Relaxed structures from a DFT study of a free-standing (112) film of 8 cation layers cut from tetragonal (P42/nmc) ZrO2; indexed on a 3.6 × 3.6 × 5.2 Å cell, 1×2 cell, bare

They can include metastable forms, forms that only their symmetry keeps from distorting, and reference structures, such as a clean host or a free molecule. Many lattices were held, and may come from another functional. Learned potentials proposed many of the starting structures, and made any amorphous part.

A film (64 O and 32 Zr atoms), relaxed in r2SCAN+rVV10:
96
Lattice="5.0837 0 0 0 14.5498 0 0 0 28.1" pbc="T T F"
O 1.942 2.167 7.002
O 1.094 8.624 7.383
O 4.053 13.238 7.382
O 3.897 5.612 7.517
O 1.615 13.403 7.642
Zr 2.804 0.575 7.824
O 1.464 5.694 7.753
O 3.619 9.675 7.846
Zr 2.867 11.629 7.817
Zr 2.751 3.88 7.865
Zr 2.592 7.408 7.87
O 4.178 2.277 7.963
O 1.118 11.168 8.8
Zr 0.181 9.315 9.052
Zr 0.267 13.244 9.136
Zr 0.108 5.722 9.242
O 1.389 3.698 9.362
O 4 7.469 9.388
O 1.482 0.701 9.483
O 4.002 0.245 9.568
O 1.454 7.573 9.63
O 3.721 11.858 9.567
O 3.853 4.162 9.712
Zr 5.062 2.213 9.753
O 1.279 12.986 10.935
O 3.999 9.528 10.954
O 0.864 5.402 11.173
O 1.45 9.732 11.22
O 3.697 2.147 11.278
Zr 2.747 7.895 11.28
Zr 2.573 0.393 11.367
Zr 2.456 4.11 11.415
Zr 2.706 11.412 11.353
O 1.195 2.346 11.6
O 3.45 6.027 11.645
O 3.699 13.282 11.735
O 1.239 7.603 12.732
Zr 0.18 9.546 12.862
O 1.38 0.155 12.995
O 3.784 3.977 13.045
O 3.881 11.103 13.012
Zr 5.053 5.939 13.064
O 1.365 11.533 13.143
Zr 5.016 2.371 13.241
O 3.815 8.067 13.203
Zr 0.042 13.171 13.158
O 3.899 0.652 13.36
O 1.245 4.281 13.398
O 1.2 9.442 14.67
O 1.26 2.038 14.827
O 3.747 5.897 14.754
O 3.843 12.989 14.772
Zr 2.555 11.364 14.889
Zr 2.576 0.427 14.952
Zr 2.549 4.238 15.041
Zr 2.577 7.815 14.957
O 1.197 6.266 15.084
O 1.314 13.297 15.088
O 3.807 2.601 15.187
O 3.689 9.715 15.218
O 4.094 0.383 16.345
O 1.069 4.043 16.521
O 3.886 7.681 16.595
O 1.356 11.24 16.614
Zr 0.127 2.181 16.696
Zr 0.001 9.631 16.685
Zr 0.057 13.251 16.736
Zr 5.055 5.962 16.786
O 1.393 8.144 16.913
O 3.92 11.573 16.897
O 1.469 0.543 16.951
O 3.587 4.556 17.007
O 1.436 5.981 18.334
O 3.813 2.162 18.351
Zr 2.654 7.894 18.538
O 3.942 9.562 18.496
Zr 2.624 11.491 18.477
O 3.752 13.508 18.532
O 1.251 2.461 18.623
O 1.176 13.036 18.6
Zr 2.43 4.168 18.744
O 4.08 6.386 18.794
Zr 2.462 0.557 18.875
O 1.405 9.868 18.957
Zr 4.893 2.397 20.119
O 3.612 11.547 20.202
O 1.105 0.509 20.333
O 3.485 3.776 20.347
Zr 0.367 6.353 20.263
O 1.989 7.428 20.333
Zr 4.98 13.342 20.252
O 0.897 4.37 20.368
Zr 5.041 10.03 20.36
O 3.754 0.658 20.54
O 4.662 8.213 20.986
O 0.81 11.787 21.098

A film (64 O and 32 Zr atoms), relaxed in r2SCAN+rVV10:
96
Lattice="5.0837 0 0 0 14.5498 0 0 0 28" pbc="T T F"
O 3.217 13.047 6.986
O 4.082 4.948 7.374
O 1.107 9.559 7.377
O 1.22 2.008 7.454
O 3.543 9.737 7.629
O 3.641 2.051 7.671
Zr 2.383 0.241 7.789
Zr 2.519 3.798 7.84
Zr 2.302 7.96 7.826
Zr 2.361 11.448 7.803
O 1.568 5.983 7.878
O 0.968 13.166 7.894
O 4.11 7.51 8.706
Zr 5.009 2.087 9.139
Zr 4.949 5.645 9.064
Zr 4.899 9.565 9.129
O 3.744 0.044 9.269
O 1.134 3.814 9.405
O 1.17 11.127 9.549
O 3.697 11.554 9.459
O 1.291 0.552 9.623
O 3.665 3.907 9.593
O 1.495 8.219 9.587
Zr 0.07 13.106 9.659
O 1.151 5.914 10.982
O 3.949 9.225 10.964
O 4.312 1.684 11.082
O 3.71 6.115 11.155
O 1.452 13.081 11.157
Zr 2.669 0.457 11.322
Zr 2.41 4.271 11.27
Zr 2.427 7.739 11.419
Zr 2.589 11.32 11.35
O 3.937 13.27 11.503
O 1.75 2.403 11.697
O 1.521 9.634 11.797
O 4.152 3.961 12.437
O 3.999 11.125 12.843
Zr 4.966 5.875 12.862
O 1.32 0.336 12.992
Zr 0.035 2.238 12.956
O 1.257 7.445 13.118
Zr 5.064 9.411 13.119
Zr 0.122 13.217 13.121
O 3.782 7.773 13.208
O 1.501 11.712 13.244
O 3.847 0.597 13.286
O 1.538 4.579 13.264
O 4.08 5.496 14.736
O 1.305 9.476 14.712
O 1.241 2.3 14.79
O 4.044 12.91 14.753
Zr 2.522 0.661 14.879
O 3.799 2.628 14.881
Zr 2.664 11.405 14.875
Zr 2.576 7.837 15.044
O 3.862 9.736 15.006
Zr 2.425 4.2 15.137
O 1.458 13.495 15.153
O 1.61 6.113 15.562
O 4.063 0.438 16.199
O 4.291 7.672 16.302
O 1.397 11.352 16.495
Zr 4.969 2.335 16.579
Zr 0.049 13.304 16.647
Zr 4.952 5.803 16.729
Zr 0.126 9.617 16.677
O 1.168 3.959 16.844
O 3.996 11.541 16.84
O 1.77 8.389 16.917
O 1.406 0.843 17.033
O 3.693 4.159 17.017
Zr 2.613 11.515 18.337
O 4.037 1.851 18.41
O 1.123 6.167 18.406
O 3.833 9.522 18.375
O 3.712 13.494 18.448
O 1.155 13.067 18.539
O 3.675 6.259 18.594
O 1.203 10.028 18.731
Zr 2.356 0.505 18.869
Zr 2.407 4.428 18.935
Zr 2.466 7.988 18.861
O 1.567 2.561 19.29
O 4.108 4.088 20.12
O 3.51 11.456 20.104
Zr 4.843 2.112 20.171
Zr 5.06 6.275 20.158
Zr 4.925 9.833 20.21
Zr 4.902 13.174 20.195
O 1.098 8.021 20.329
O 1.002 0.334 20.369
O 3.762 8.066 20.544
O 3.649 0.511 20.62
O 1.538 5.123 20.625
O 0.674 11.575 21.014

A film (64 O and 32 Zr atoms), relaxed in r2SCAN+rVV10:
96
Lattice="5.0837 0 0 0 14.5498 0 0 0 28.2" pbc="T T F"
O 1.934 1.968 7.02
O 3.975 13.127 7.58
O 3.418 5.597 7.726
O 1.678 9.369 7.734
O 0.9 6.118 7.782
O 4.191 10.002 7.751
O 1.525 13.221 7.752
Zr 2.761 0.37 7.906
Zr 2.794 3.633 7.894
O 4.185 2.137 7.976
Zr 2.301 7.474 7.979
Zr 2.798 11.411 7.99
O 1.472 3.557 9.35
Zr 0.208 13.19 9.273
Zr 4.884 5.894 9.413
O 3.785 7.67 9.362
Zr 0.134 9.588 9.362
O 1.359 11.277 9.466
O 3.953 0.196 9.65
O 1.441 0.585 9.552
O 3.943 4.034 9.739
O 3.866 11.646 9.744
Zr 5.059 2.128 9.793
O 1.224 7.746 9.77
O 0.97 5.422 11.091
O 3.995 9.47 11.14
O 1.166 13.114 11.221
O 3.703 2.067 11.331
Zr 2.467 4.039 11.364
Zr 2.669 7.918 11.358
Zr 2.55 11.503 11.449
Zr 2.492 0.388 11.506
O 3.579 6.04 11.463
O 1.191 2.318 11.604
O 1.444 9.744 11.58
O 3.637 13.31 11.817
O 1.279 7.521 12.859
O 3.829 3.937 12.999
Zr 0.004 5.897 13.014
Zr 0.031 9.611 13.115
O 3.819 11.193 13.067
O 1.266 0.288 13.164
O 3.826 7.968 13.245
Zr 5.027 2.259 13.284
O 1.302 4.261 13.304
Zr 5.053 13.229 13.285
O 1.279 11.613 13.395
O 3.804 0.625 13.48
O 3.823 5.809 14.719
O 1.257 9.369 14.808
O 1.237 2.177 14.894
Zr 2.596 4.179 14.914
Zr 2.571 7.757 14.916
O 1.278 6.146 15.037
O 3.796 13.017 14.955
O 3.801 9.79 15.138
Zr 2.506 11.376 15.088
Zr 2.534 0.54 15.184
O 3.794 2.499 15.198
O 1.26 13.463 15.341
O 3.986 7.671 16.384
O 1.35 4.116 16.596
O 1.092 11.24 16.622
O 4.045 0.397 16.734
Zr 0.05 6.045 16.694
Zr 0.072 2.396 16.833
Zr 5.073 9.478 16.753
Zr 4.951 13.069 16.841
O 3.921 4.366 16.868
O 1.373 7.868 16.981
O 1.57 1.013 17.104
O 3.625 11.517 17.061
Zr 2.566 4.302 18.407
O 1.311 13.241 18.43
O 3.683 2.399 18.46
O 3.756 9.334 18.456
O 1.099 5.845 18.65
O 3.671 6.235 18.552
O 1.18 9.704 18.737
Zr 2.734 0.545 18.787
O 1.071 2.871 18.849
Zr 2.401 11.397 18.839
O 3.833 13.318 18.838
Zr 2.332 7.789 18.928
O 3.441 4.292 20.223
Zr 4.823 9.568 20.21
Zr 0.233 13.51 20.22
Zr 4.832 2.796 20.306
Zr 4.864 6.059 20.295
O 1.629 0.322 20.416
O 1.013 7.758 20.449
O 3.434 10.983 20.447
O 4.196 0.837 20.478
O 0.863 11.617 20.465
O 3.648 7.855 20.621
O 0.608 4.462 21.18

A film (64 O and 32 Zr atoms), relaxed in r2SCAN+rVV10:
96
Lattice="5.0837 0 0 0 14.5498 0 0 0 28.2" pbc="T T F"
O 3.315 12.845 7.023
O 2.141 1.833 7.117
O 1.157 9.466 7.577
Zr 2.49 0.032 7.791
O 4.553 2.603 7.805
O 3.36 5.686 7.791
O 0.863 6.363 7.769
O 3.595 9.598 7.761
Zr 2.926 3.67 7.865
Zr 2.396 11.301 7.884
Zr 2.282 7.714 7.991
O 1.041 13.073 7.956
O 3.937 0.188 9.203
Zr 4.945 9.557 9.23
O 1.589 3.579 9.352
Zr 4.89 5.939 9.377
O 3.747 7.667 9.46
O 3.696 11.593 9.535
Zr 0.095 2.151 9.622
O 1.192 11.119 9.642
O 1.394 0.493 9.666
Zr 0.077 13.131 9.698
O 4.009 4.075 9.782
O 1.234 7.974 9.773
O 1.071 5.543 11.038
O 3.893 1.928 11.228
O 4.007 9.539 11.178
Zr 2.493 4.093 11.31
O 1.365 13.065 11.285
Zr 2.652 7.896 11.394
Zr 2.589 11.388 11.426
Zr 2.528 0.429 11.493
O 3.644 6.047 11.49
O 1.319 2.365 11.579
O 3.886 13.353 11.564
O 1.568 9.685 11.841
O 3.815 3.893 12.963
Zr 5.08 5.863 13.004
O 1.356 7.412 12.953
O 1.221 0.338 13.055
O 3.824 11.274 13.093
Zr 5.075 2.27 13.216
O 3.872 7.953 13.242
Zr 0.014 9.64 13.166
O 1.285 4.267 13.31
Zr 5.066 13.259 13.327
O 1.264 11.638 13.409
O 3.772 0.625 13.466
O 3.857 5.812 14.731
O 1.285 9.351 14.787
O 1.261 2.172 14.885
Zr 2.563 7.727 14.872
Zr 2.552 4.167 14.981
Zr 2.533 11.341 15.029
O 3.754 13.033 14.954
O 1.325 6.098 15.141
O 3.808 9.708 15.105
Zr 2.547 0.574 15.19
O 3.814 2.546 15.233
O 1.184 13.579 15.244
O 0.976 11.303 16.354
O 1.225 4.071 16.618
O 3.741 7.631 16.636
O 3.981 0.391 16.706
Zr 0.017 6.005 16.702
Zr 5.041 9.6 16.774
Zr 4.975 13.092 16.802
Zr 0.05 2.345 16.888
O 1.18 7.922 16.91
O 3.735 4.51 16.971
O 3.622 11.445 17.018
O 1.47 0.895 17.159
O 3.615 2.36 18.414
O 1.31 13.012 18.423
O 1.147 5.944 18.532
Zr 2.466 7.853 18.499
Zr 2.448 4.285 18.577
O 1.351 9.867 18.554
O 3.931 9.392 18.663
O 3.88 13.318 18.735
Zr 2.736 0.496 18.819
O 0.949 2.861 18.845
O 3.685 6.246 19.002
Zr 2.682 11.428 18.965
O 1.502 7.914 20.241
Zr 0.261 13.27 20.205
Zr 4.699 2.764 20.333
Zr 0.148 9.685 20.313
O 1.678 0.075 20.426
O 4.265 0.748 20.406
O 3.069 3.827 20.394
Zr 0.052 6.404 20.409
O 4.031 11.39 20.436
O 1.386 11.521 20.619
O 0.397 4.603 21.083
O 4.313 8.143 21.177

A film (64 O and 32 Zr atoms), relaxed in r2SCAN+rVV10:
96
Lattice="5.0837 0 0 0 14.5498 0 0 0 28.1" pbc="T T F"
O 1.964 9.565 7.013
O 1.705 2.044 7.198
O 4.293 6.517 7.334
O 3.938 13.049 7.519
O 1.521 13.15 7.749
Zr 2.59 3.747 7.822
O 1.815 5.761 7.758
Zr 2.866 7.848 7.822
Zr 2.691 0.34 7.896
O 4.031 2.182 7.87
Zr 2.73 11.224 7.852
O 4.152 9.602 7.989
Zr 0.192 5.931 9.009
Zr 0.125 13.089 9.183
O 1.329 3.727 9.339
O 3.867 4.331 9.428
O 1.423 7.941 9.423
O 1.375 11.07 9.363
O 1.351 0.581 9.502
O 3.897 0.157 9.561
Zr 5.005 2.176 9.604
O 3.955 7.521 9.64
Zr 5.05 9.49 9.738
O 3.882 11.524 9.719
O 3.509 2.209 10.968
O 1.05 5.772 11.012
O 1.064 13.004 11.119
O 3.65 9.434 11.239
Zr 2.443 4.118 11.282
Zr 2.477 7.672 11.321
Zr 2.432 0.447 11.395
Zr 2.49 11.41 11.37
O 1.059 2.413 11.497
O 1.171 9.683 11.543
O 3.48 5.939 11.69
O 3.493 13.297 11.769
O 3.75 3.845 12.932
O 1.073 0.338 12.953
Zr 5.018 5.917 13.036
O 1.201 7.546 12.96
O 3.843 11.204 13.015
Zr 5.061 13.168 13.099
O 1.245 4.283 13.228
Zr 5.024 9.505 13.208
O 3.607 0.812 13.272
Zr 5.052 2.272 13.256
O 3.775 7.861 13.295
O 1.304 11.576 13.297
Zr 2.548 4.16 14.833
O 3.949 5.655 14.85
O 1.24 9.382 14.823
O 3.846 13.127 14.822
O 1.271 2.145 14.877
Zr 2.616 11.471 14.901
Zr 2.575 7.787 15.016
Zr 2.608 0.527 15.097
O 1.394 6.106 15.105
O 3.789 9.774 15.094
O 1.329 13.449 15.12
O 3.856 2.6 15.184
O 4.152 0.502 16.428
O 4.128 7.692 16.36
O 1.493 4.041 16.607
O 1.379 11.308 16.557
Zr 0.107 5.988 16.726
Zr 0.061 9.566 16.734
Zr 0.1 2.326 16.816
Zr 0.072 13.31 16.78
O 3.988 11.542 16.869
O 1.478 7.947 16.992
O 1.498 0.656 17.093
O 4.134 4.218 17.163
O 3.745 9.459 18.392
Zr 2.583 11.486 18.367
Zr 2.624 4.249 18.514
O 3.675 13.456 18.462
O 1.19 5.845 18.615
O 3.729 6.271 18.552
O 3.745 2.103 18.694
O 1.17 9.906 18.732
O 1.123 13.037 18.681
O 1.203 2.706 18.756
Zr 2.422 7.891 18.929
Zr 2.354 0.493 19.098
O 3.477 11.38 20.118
O 3.601 4.257 20.247
Zr 4.939 6.083 20.215
O 0.732 0.669 20.347
Zr 5.039 2.678 20.283
Zr 4.9 9.753 20.252
Zr 4.765 13.126 20.28
O 1.024 7.833 20.359
O 3.692 7.93 20.591
O 3.338 14.454 20.772
O 0.848 4.376 20.907
O 0.587 11.41 21.087

A film (64 O and 32 Zr atoms), relaxed in r2SCAN+rVV10:
96
Lattice="5.0837 0 0 0 14.5498 0 0 0 28.4" pbc="T T F"
O 2.182 1.881 7
O 4.652 4.744 7.262
O 1.655 9.562 7.512
O 2.136 5.986 7.75
O 4.039 13.007 7.689
Zr 3.11 3.597 7.759
Zr 2.825 7.93 7.874
O 4.095 9.716 7.863
Zr 2.897 0.32 7.992
O 1.601 13.137 7.954
O 4.351 1.993 8.058
Zr 2.812 11.342 8.1
O 4.623 7.376 8.719
Zr 0.474 5.54 8.871
O 1.629 3.631 9.256
Zr 0.285 9.4 9.386
Zr 0.234 13.066 9.418
O 1.62 0.641 9.628
O 1.987 8.128 9.641
O 1.462 11.131 9.637
O 4.111 0.145 9.744
O 4.122 4.106 9.704
Zr 0.187 2.162 9.815
O 3.982 11.438 9.838
O 1.505 5.751 10.842
O 4.388 8.831 11.086
O 3.915 2.126 11.34
Zr 2.716 4.164 11.293
O 1.236 13.096 11.278
Zr 2.665 0.455 11.516
Zr 2.66 7.584 11.539
O 1.39 2.463 11.636
Zr 2.597 11.506 11.566
O 3.894 5.974 11.673
O 1.798 9.61 11.844
O 3.7 13.299 11.863
O 4.18 11.099 12.869
Zr 0.14 9.413 13.038
O 1.349 0.33 13.105
O 3.786 3.918 13.131
O 1.303 7.385 13.071
Zr 0.067 2.36 13.288
Zr 0.09 13.19 13.289
O 3.91 0.681 13.44
O 1.248 4.296 13.42
Zr 4.999 5.854 13.383
O 3.799 7.939 13.483
O 1.557 11.711 13.475
O 0.985 9.276 14.924
O 3.824 13.045 14.917
Zr 2.625 0.577 15.017
O 1.296 2.139 14.977
O 3.715 5.752 14.959
Zr 2.474 4.072 15.112
Zr 2.449 7.793 15.109
O 3.841 2.514 15.27
O 1.191 6.103 15.295
O 1.236 13.599 15.329
Zr 2.399 11.57 15.362
O 3.446 9.886 15.528
O 3.923 7.685 16.534
O 0.742 11.374 16.557
O 3.727 0.461 16.729
O 1.149 3.97 16.764
Zr 5.025 9.477 16.833
Zr 4.957 5.98 16.882
Zr 4.962 13.401 16.862
Zr 4.906 2.271 17.11
O 3.707 4.309 17.06
O 1.304 7.889 17.121
O 3.235 12.152 17.314
O 1.034 0.684 17.559
Zr 2.35 4.275 18.585
O 3.639 9.545 18.561
O 3.5 2.33 18.697
O 3.511 6.291 18.655
O 0.918 5.796 18.772
O 1.076 9.852 18.763
O 0.552 12.857 18.759
Zr 2.303 7.919 18.981
Zr 2.253 11.583 19.012
O 0.91 2.806 19.146
Zr 2.065 0.895 19.531
O 2.999 13.609 19.681
O 3.271 4.443 20.341
Zr 4.809 9.642 20.3
Zr 4.725 6.117 20.408
O 0.937 7.848 20.447
O 3.526 11.267 20.536
Zr 4.797 13.053 20.526
Zr 4.512 2.84 20.641
O 0.403 0.447 20.651
O 3.582 7.978 20.711
O 0.882 11.42 20.888
O 2.971 1.692 21.139
O 0.355 4.556 21.4

A film (64 O and 32 Zr atoms), relaxed in r2SCAN+rVV10:
96
Lattice="5.0837 0 0 0 14.5498 0 0 0 28.4" pbc="T T F"
O 2.957 5.456 6.979
O 0.573 8.401 7.191
O 3.289 13.304 7.272
O 1.077 2.087 7.692
Zr 2.024 7.159 7.719
O 3.093 9.775 7.676
O 3.524 2.225 7.94
Zr 2.302 11.659 7.856
Zr 2.245 3.908 7.998
O 0.775 5.583 8.031
O 0.95 13.395 8.048
Zr 2.327 0.412 8.088
Zr 4.699 9.213 8.771
O 0.59 11.015 8.863
O 3.535 7.276 9.167
Zr 4.907 2.133 9.401
O 3.737 0.228 9.593
O 3.519 4.266 9.638
O 3.209 11.859 9.61
O 1.032 7.715 9.653
Zr 4.938 13.024 9.677
O 1.043 3.743 9.786
Zr 4.948 5.78 9.786
O 1.229 0.602 9.945
O 3.667 9.412 10.714
Zr 2.459 7.835 11.19
O 1.028 12.557 11.219
O 3.945 2.219 11.304
O 1.238 5.751 11.318
Zr 2.47 4.061 11.546
Zr 2.622 11.195 11.516
Zr 2.672 0.568 11.562
O 3.774 6.156 11.571
O 1.334 9.614 11.642
O 3.698 13.285 11.734
O 1.515 2.348 12.04
O 4.019 11.027 12.979
O 3.844 4.098 13.088
O 1.458 7.582 13.11
O 1.407 14.523 13.093
Zr 0.042 6.053 13.167
Zr 0.057 13.01 13.217
O 3.99 8.005 13.307
Zr 5.029 2.441 13.371
Zr 0.286 9.516 13.402
O 3.854 0.751 13.465
O 1.291 4.416 13.54
O 1.452 11.432 13.486
O 1.308 2.036 14.932
O 3.996 5.914 14.912
O 3.833 12.928 14.859
Zr 2.489 0.35 15.028
Zr 2.829 7.832 14.996
O 1.448 9.342 15.091
Zr 2.602 4.339 15.179
Zr 2.582 11.294 15.231
O 3.946 2.818 15.304
O 4 9.765 15.289
O 1.303 13.246 15.31
O 1.479 6.32 15.421
O 4.058 0.444 16.359
O 1.158 4.058 16.661
Zr 0.131 2.225 16.834
O 3.878 7.731 16.756
O 1.231 11.191 16.828
Zr 0.082 6.15 16.883
Zr 5.014 13.28 16.853
O 1.404 0.573 17.094
O 3.779 11.591 17.081
O 3.572 4.786 17.178
Zr 5.001 9.511 17.209
O 1.126 7.932 17.685
O 3.77 2.19 18.452
Zr 2.408 11.562 18.613
O 3.588 13.598 18.612
Zr 2.398 4.316 18.719
O 3.574 9.628 18.746
O 1.195 2.564 18.804
O 0.67 5.482 18.787
O 0.98 13.078 18.762
Zr 2.365 0.657 18.996
O 0.993 10.067 19.232
O 3.134 6.327 19.534
Zr 2.158 8.129 19.628
Zr 4.869 2.379 20.309
O 3.492 3.946 20.349
O 3.317 11.761 20.369
Zr 4.789 13.435 20.401
O 0.984 0.568 20.459
Zr 4.845 5.679 20.541
O 3.62 0.703 20.705
O 0.555 7.564 20.723
Zr 4.566 10.185 20.68
O 0.747 4.035 21.126
O 3.116 8.942 21.207
O 0.416 11.887 21.421
